Relaxed structures from a DFT study of these cases:
- atomic H on the Al-terminated Al3Ta(110) surface; 1.4 H atoms/nm²
- subsurface interstitial H under the Al-terminated Al3Ta(110) surface; 1.4 H atoms/nm²
- inward diffusion of H at the Al-terminated Al3Ta(110) surface; 1.4 H atoms/nm²
- outward diffusion of H at the Al-terminated Al3Ta(110) surface; 1.4 H atoms/nm²
- the transition state for diffusion of H into the Al-terminated Al3Ta(110) surface; 1.4 H atoms/nm²

They can include metastable forms, forms that only their symmetry keeps from distorting, and reference structures, such as a clean host or a free molecule. Many lattices were held, and may come from another functional. Learned potentials proposed many of the starting structures, and made any amorphous part.

A slab (42 Al, 1 H and 12 Ta atoms), relaxed in rev-vdW-DF2 with the first 18 atoms held:
55
Lattice="8.5481 0 0 -4.2741 8.1571 0 0 0 24.4" pbc="T T F"
Al 2.137 1.359 5.5
Al 6.411 1.359 5.5
Al -2.137 4.079 5.5
Al 2.137 4.079 5.5
Al -2.137 6.798 5.5
Al 2.137 6.798 5.5
Ta 0 0 6.859
Al 4.274 0 6.859
Al 0 2.719 6.859
Ta 4.274 2.719 6.859
Ta 0 5.438 6.859
Al 4.274 5.438 6.859
Al 2.137 1.359 8.219
Al 6.411 1.359 8.219
Al -2.137 4.079 8.219
Al 2.137 4.079 8.219
Al -2.137 6.798 8.219
Al 2.137 6.798 8.219
Ta 4.273 0 9.607
Al 8.546 0 9.591
Ta -0.001 2.719 9.607
Al 4.272 2.72 9.591
Al 0.005 5.438 9.583
Ta 4.275 5.438 9.602
Al 2.138 4.079 10.949
Al 6.409 4.075 10.94
Al -2.139 6.801 10.94
Al 2.138 6.798 10.949
Al 2.136 1.361 10.95
Al 6.41 1.358 10.95
Ta 0 0.001 12.312
Al 4.275 0.003 12.318
Al 0.001 2.716 12.318
Ta 4.274 2.718 12.312
Ta 0 5.438 12.295
Al 4.29 5.438 12.313
Al 6.408 4.072 13.638
Al -2.14 6.804 13.638
Al 2.136 1.367 13.659
Al 6.41 1.351 13.659
Al 2.132 4.087 13.66
Al 2.131 6.789 13.661
Ta 4.278 0.003 15.024
Ta 0.004 2.715 15.024
Ta 4.292 5.438 14.989
Al -0.032 5.438 15.14
Al 4.274 2.722 15.252
Al 4.274 8.153 15.252
Al 2.135 1.358 16.297
Al 6.409 1.361 16.297
Al 2.129 4.096 16.345
Al 6.406 4.076 16.282
Al -2.142 6.799 16.282
Al 2.128 6.78 16.346
H 1.707 5.437 17.482

A slab (42 Al, 1 H and 12 Ta atoms), relaxed in rev-vdW-DF2 with the first 18 atoms held:
55
Lattice="8.5481 0 0 -4.2741 8.1571 0 0 0 24.4" pbc="T T F"
Al 2.137 1.359 5.5
Al 6.411 1.359 5.5
Al -2.137 4.079 5.5
Al 2.137 4.079 5.5
Al -2.137 6.798 5.5
Al 2.137 6.798 5.5
Ta 0 0 6.859
Al 4.274 0 6.859
Al 0 2.719 6.859
Ta 4.274 2.719 6.859
Ta 0 5.438 6.859
Al 4.274 5.438 6.859
Al 2.137 1.359 8.219
Al 6.411 1.359 8.219
Al -2.137 4.079 8.219
Al 2.137 4.079 8.219
Al -2.137 6.798 8.219
Al 2.137 6.798 8.219
Ta 4.274 0 9.609
Ta 0 2.718 9.608
Al 4.273 2.72 9.59
Al 0.001 5.438 9.589
Ta 4.274 5.438 9.612
Al 4.274 8.155 9.587
Al 2.137 1.358 10.938
Al 6.411 1.361 10.936
Al 2.138 4.078 10.945
Al 6.409 4.079 10.943
Al -2.139 6.796 10.941
Al 2.139 6.796 10.945
Al 4.279 0.002 12.308
Al 0.001 2.722 12.308
Ta 4.273 2.715 12.318
Ta 0 5.443 12.316
Al 4.269 5.433 12.331
Ta -4.274 8.155 12.313
Al 2.146 1.367 13.639
Al 6.407 1.363 13.634
Al 6.404 4.077 13.645
Al -2.133 6.801 13.642
Al 2.133 4.081 13.652
Al 2.136 6.801 13.657
Ta 4.291 0.009 15.012
Ta -0.011 2.713 15.013
Al 0.059 0.044 15.14
Ta 4.263 5.477 15.062
Al -0.038 5.416 15.203
Al 4.267 2.735 15.266
Al 2.146 1.352 16.286
Al 6.413 1.37 16.27
Al 2.087 4.052 16.3
Al 6.406 4.082 16.296
Al -2.086 6.808 16.291
Al 2.011 6.75 16.319
H 3.852 6.755 16.43

A slab (42 Al, 1 H and 12 Ta atoms), relaxed in rev-vdW-DF2 with the first 18 atoms held:
55
Lattice="8.5481 0 0 -4.2741 8.1571 0 0 0 24.4" pbc="T T F"
Al 2.137 1.359 5.5
Al 6.411 1.359 5.5
Al -2.137 4.079 5.5
Al 2.137 4.079 5.5
Al -2.137 6.798 5.5
Al 2.137 6.798 5.5
Ta 0 0 6.859
Al 4.274 0 6.859
Al 0 2.719 6.859
Ta 4.274 2.719 6.859
Ta 0 5.438 6.859
Al 4.274 5.438 6.859
Al 2.137 1.359 8.219
Al 6.411 1.359 8.219
Al -2.137 4.079 8.219
Al 2.137 4.079 8.219
Al -2.137 6.798 8.219
Al 2.137 6.798 8.219
Al 0 0.001 9.592
Ta 4.274 0 9.606
Ta 0 2.719 9.609
Al 4.276 2.719 9.589
Al 0 5.436 9.587
Ta 4.274 5.437 9.61
Al 2.135 1.362 10.943
Al 6.413 1.359 10.943
Al -2.136 4.077 10.944
Al 2.136 4.075 10.942
Al -2.138 6.798 10.938
Al 2.138 6.797 10.939
Al 4.272 0.003 12.304
Al -0.008 2.714 12.327
Ta 4.276 2.723 12.32
Ta 0.001 5.436 12.306
Al 4.277 5.439 12.313
Ta 4.273 8.156 12.322
Al 2.131 1.358 13.646
Al 6.41 1.36 13.642
Al 2.139 4.078 13.641
Al -2.142 6.799 13.638
Al 2.138 6.799 13.642
Al -2.13 4.082 13.65
Ta 4.276 5.443 15.022
Ta -0.017 8.154 15.005
Ta -0.014 2.744 15.08
Al 4.261 2.709 15.248
Al 0.025 5.465 15.163
Al 8.544 0.003 15.271
Al 6.346 1.305 16.275
Al 2.146 1.351 16.292
Al 2.155 4.082 16.281
Al 6.381 4.06 16.276
Al -2.13 6.793 16.276
Al 2.135 6.781 16.284
H -0.454 3.381 16.795

A slab (42 Al, 1 H and 12 Ta atoms), relaxed in rev-vdW-DF2 with the first 18 atoms held:
55
Lattice="8.5481 0 0 -4.2741 8.1571 0 0 0 24.4" pbc="T T F"
Al 2.137 1.359 5.5
Al 6.411 1.359 5.5
Al -2.137 4.079 5.5
Al 2.137 4.079 5.5
Al -2.137 6.798 5.5
Al 2.137 6.798 5.5
Ta 0 0 6.859
Al 4.274 0 6.859
Al 0 2.719 6.859
Ta 4.274 2.719 6.859
Ta 0 5.438 6.859
Al 4.274 5.438 6.859
Al 2.137 1.359 8.219
Al 6.411 1.359 8.219
Al -2.137 4.079 8.219
Al 2.137 4.079 8.219
Al -2.137 6.798 8.219
Al 2.137 6.798 8.219
Ta 4.277 0 9.611
Al 8.545 0 9.589
Ta -0.002 2.721 9.61
Al 4.275 2.717 9.592
Al 0.001 5.44 9.592
Ta 4.272 5.436 9.611
Al 2.138 1.355 10.928
Al 6.412 1.359 10.945
Al 2.13 4.073 10.947
Al 6.404 4.084 10.947
Al -2.136 6.802 10.929
Al 2.138 6.797 10.945
Ta 0.013 0 12.319
Al 4.284 0 12.314
Al -0.028 2.731 12.31
Ta 4.269 2.708 12.329
Ta -0.005 5.449 12.329
Al 4.247 5.426 12.31
Al 2.107 1.432 13.602
Al -2.167 6.725 13.602
Al 6.423 1.354 13.656
Al 2.133 4.103 13.661
Al 6.408 4.054 13.662
Al 2.149 6.803 13.655
H 2.473 0 14.812
Ta 4.286 0 15.027
Ta 0.014 2.719 15.017
Ta 4.288 5.438 15.017
Al 8.532 0 15.262
Al 4.275 2.721 15.267
Al 0.001 5.436 15.267
Al 2.119 1.394 16.349
Al 6.428 1.365 16.303
Al -2.127 4.062 16.299
Al 2.147 4.094 16.299
Al -2.155 6.762 16.349
Al 2.153 6.792 16.303

A slab (42 Al, 1 H and 12 Ta atoms), relaxed in rev-vdW-DF2 with the first 18 atoms held:
55
Lattice="8.5481 0 0 -4.2741 8.1571 0 0 0 24.4" pbc="T T F"
Al 2.137 1.359 5.5
Al 6.411 1.359 5.5
Al -2.137 4.079 5.5
Al 2.137 4.079 5.5
Al -2.137 6.798 5.5
Al 2.137 6.798 5.5
Ta 0 0 6.859
Al 4.274 0 6.859
Al 0 2.719 6.859
Ta 4.274 2.719 6.859
Ta 0 5.438 6.859
Al 4.274 5.438 6.859
Al 2.137 1.359 8.219
Al 6.411 1.359 8.219
Al -2.137 4.079 8.219
Al 2.137 4.079 8.219
Al -2.137 6.798 8.219
Al 2.137 6.798 8.219
Ta 4.275 0.006 9.618
Ta -0.009 2.719 9.619
Al 4.276 2.719 9.595
Al 0.014 5.445 9.585
Ta 4.275 5.433 9.618
Al -4.26 8.15 9.585
Al 6.429 1.321 10.913
Al 2.13 1.356 10.944
Al -2.119 4.117 10.913
Al 2.13 4.083 10.944
Al -2.138 6.807 10.95
Al 2.136 6.788 10.95
Ta 8.534 0.003 12.319
Al 0.05 2.719 12.327
Ta 4.265 2.719 12.327
Ta -0.014 5.436 12.319
Al 4.276 5.442 12.325
Al 0.002 8.154 12.325
H 6.084 2.72 12.488
Al 6.453 1.287 13.729
Al 2.133 1.362 13.666
Al 2.132 4.077 13.666
Al -2.095 4.152 13.729
Al -2.144 6.826 13.654
Al 2.13 6.77 13.654
Ta 4.279 0.008 15.023
Ta -0.004 2.72 15.032
Ta 4.279 5.432 15.023
Al 4.277 2.72 15.273
Al 0.012 5.444 15.282
Al -4.262 8.153 15.281
Al 2.138 1.362 16.306
Al 6.409 1.365 16.342
Al 2.138 4.077 16.306
Al 6.409 4.075 16.342
Al -2.129 6.794 16.298
Al 2.146 6.803 16.297

A slab (42 Al, 1 H and 12 Ta atoms), relaxed in rev-vdW-DF2 with the first 18 atoms held:
55
Lattice="8.5481 0 0 -4.2741 8.1571 0 0 0 24.4" pbc="T T F"
Al 2.137 1.359 5.5
Al 6.411 1.359 5.5
Al -2.137 4.079 5.5
Al 2.137 4.079 5.5
Al -2.137 6.798 5.5
Al 2.137 6.798 5.5
Ta 0 0 6.859
Al 4.274 0 6.859
Al 0 2.719 6.859
Ta 4.274 2.719 6.859
Ta 0 5.438 6.859
Al 4.274 5.438 6.859
Al 2.137 1.359 8.219
Al 6.411 1.359 8.219
Al -2.137 4.079 8.219
Al 2.137 4.079 8.219
Al -2.137 6.798 8.219
Al 2.137 6.798 8.219
Ta 4.276 0.008 9.643
Ta -0.008 2.718 9.608
Al 4.308 2.744 9.562
Al 0.004 5.436 9.59
Ta 4.277 5.437 9.612
Al 4.249 8.142 9.581
Al 1.987 1.359 10.931
Al 6.453 1.352 10.949
Al 2.143 4.061 10.946
Al -2.131 4.07 10.951
Al -2.135 6.785 10.954
Al 2.157 6.771 10.953
H 3.767 1.112 11.199
Al -0.016 2.704 12.333
Ta 4.283 2.671 12.306
Ta 0.012 5.404 12.315
Al 4.291 5.408 12.323
Ta -4.261 8.132 12.321
Al 0.151 8.056 12.406
Al 2.146 1.327 13.66
Al 6.435 1.334 13.673
Al 2.148 4.041 13.654
Al 6.419 4.054 13.662
Al 2.176 6.748 13.683
Al -2.118 6.774 13.656
Ta 0.012 2.692 15.031
Ta 4.29 5.408 15.028
Ta 0.015 8.132 15.049
Al 4.287 2.692 15.269
Al 0.016 5.41 15.267
Al -4.259 8.129 15.261
Al 2.148 1.334 16.299
Al 6.427 1.333 16.308
Al -2.121 4.051 16.3
Al 2.151 4.05 16.296
Al -2.126 6.769 16.299
Al 2.155 6.769 16.314

A slab (42 Al, 1 H and 12 Ta atoms), relaxed in rev-vdW-DF2 with the first 18 atoms held:
55
Lattice="8.5481 0 0 -4.2741 8.1571 0 0 0 24.4" pbc="T T F"
Al 2.137 1.359 5.5
Al 6.411 1.359 5.5
Al -2.137 4.079 5.5
Al 2.137 4.079 5.5
Al -2.137 6.798 5.5
Al 2.137 6.798 5.5
Ta 0 0 6.859
Al 4.274 0 6.859
Al 0 2.719 6.859
Ta 4.274 2.719 6.859
Ta 0 5.438 6.859
Al 4.274 5.438 6.859
Al 2.137 1.359 8.219
Al 6.411 1.359 8.219
Al -2.137 4.079 8.219
Al 2.137 4.079 8.219
Al -2.137 6.798 8.219
Al 2.137 6.798 8.219
Al 8.547 0.001 9.59
Ta -0.001 2.719 9.612
Al 4.274 2.719 9.589
Al 0 5.436 9.587
Ta 4.274 5.438 9.61
Ta -0.001 8.156 9.608
Al 2.134 1.36 10.943
Al 6.412 1.359 10.945
Al -2.136 4.077 10.944
Al 2.135 4.077 10.94
Al -2.138 6.799 10.936
Al 2.136 6.796 10.937
Al 4.275 0.003 12.308
Al -0.005 2.713 12.33
Ta 4.272 2.723 12.316
Ta 0 5.436 12.314
Al 4.278 5.439 12.308
Ta 4.271 8.152 12.317
Al 2.129 1.357 13.644
Al 2.14 4.081 13.641
Al -2.141 6.801 13.633
Al 2.145 6.805 13.638
Al 6.406 1.362 13.652
Al -2.139 4.082 13.656
Ta 4.291 5.446 15.011
Ta -0.013 8.151 15.012
Ta -0.012 2.757 15.06
Al 0.06 5.484 15.14
Al 4.232 2.695 15.204
Al -0.009 0.016 15.263
Al 6.361 1.334 16.299
Al 2.129 1.361 16.295
Al 6.278 4.032 16.321
Al 2.186 4.087 16.289
Al -2.136 6.808 16.269
Al 2.145 6.79 16.286
H -0.429 4.047 16.418

A slab (42 Al, 1 H and 12 Ta atoms), relaxed in rev-vdW-DF2 with the first 18 atoms held:
55
Lattice="8.5481 0 0 -4.2741 8.1571 0 0 0 24.4" pbc="T T F"
Al 2.137 1.359 5.5
Al 6.411 1.359 5.5
Al -2.137 4.079 5.5
Al 2.137 4.079 5.5
Al -2.137 6.798 5.5
Al 2.137 6.798 5.5
Ta 0 0 6.859
Al 4.274 0 6.859
Al 0 2.719 6.859
Ta 4.274 2.719 6.859
Ta 0 5.438 6.859
Al 4.274 5.438 6.859
Al 2.137 1.359 8.219
Al 6.411 1.359 8.219
Al -2.137 4.079 8.219
Al 2.137 4.079 8.219
Al -2.137 6.798 8.219
Al 2.137 6.798 8.219
Ta 4.274 0.001 9.608
Al 8.544 0.001 9.59
Ta 0 2.72 9.603
Al 4.276 2.719 9.588
Al 0 5.439 9.587
Ta 4.274 5.44 9.616
Al 2.136 1.358 10.939
Al 6.415 1.36 10.943
Al -2.138 4.08 10.941
Al 2.141 4.083 10.941
Al -2.14 6.796 10.948
Al 2.138 6.798 10.945
Ta -0.001 0.01 12.341
Al 0.021 2.739 12.294
Ta 4.269 2.72 12.31
Ta -0.001 5.442 12.309
Al 4.277 5.44 12.33
Al -0.015 8.148 12.302
Al 2.181 1.35 13.647
Al 6.326 1.363 13.635
Al 2.141 4.064 13.65
Al 6.417 4.065 13.645
Al -2.146 6.789 13.671
Al 2.141 6.779 13.652
H -0.344 0.856 14.087
Ta 0 2.615 15.006
Ta 4.28 5.407 15.041
Ta 0.014 8.116 15.003
Al 4.271 2.697 15.247
Al 0.008 5.372 15.205
Al 4.315 8.056 15.631
Al 2.191 1.314 16.3
Al 6.368 1.316 16.3
Al 2.129 4.018 16.293
Al 6.425 4.021 16.291
Al -2.058 6.723 16.317
Al 2.097 6.735 16.293
